Crystal record: Mo12NiPtGa2 (Fm-3)

This crystal was modelled from Mo6PtGa (Pm-3; itself a constructed crystal) by replacing 50% of the Pt by Ni in an ordered pattern.

How was it computed?
r2SCAN: meta-GGA DFT (VASP), gave the structure
SevenNet-0: machine-learned potential, relaxed for itself
BEEF-vdW: plane-wave DFT (VASP), relaxed for itself

Computing times, on virtual CPUs of a shared Intel Xeon server
Method | k-points | One run
r2SCAN (VASP) | 6×6×6 | not given
r2SCAN (GPAW) | 6×6×6 | 19 min on 8 CPUs
BEEF-vdW (VASP) | 6×6×6 | not given
SevenNet-0 | n/a | under 1 s on 1 CPU
One run is the wall time to compute the 16-atom cell from scratch, at fixed geometry with those k-points, plus any analysis of its bands, orbitals and charges, which differs between methods.

The properties listed below are for a state with no moment on Ni. BEEF-vdW is a GGA with nonlocal correlation for dispersion forces, fitted with surface chemistry in mind. The density of states is a broadened average over interpolated bands, and can be 20% or more from the value at the Fermi level itself.

Where are the atoms?
Cubic, Fm-3 (No. 202), with a = 9.875 Å
Ga 8c (1/4, 1/4, 1/4)
Mo 48h (0, 0.126, 0.246)
Ni 4a (0, 0, 0)
Pt 4b (0, 0, 1/2)

What is known of its stability?
At 0 K, SevenNet-0 finds no imaginary vibration at the zone centre.

What does the calculation predict?
Property | r2SCAN | SevenNet-0 | BEEF-vdW
Formation energy (eV/atom) | −0.102 | −0.206 | −0.083
Volume per atom (Å³) | 15.04 | 15.39 | 15.33
Bulk modulus (GPa) | n/a | 255 | n/a
Density of states within 0.4 eV of E_F (states/eV per atom) | 0.69 | n/a | 0.78

It has no band gap in r2SCAN, and the states at the Fermi level are mainly Mo d.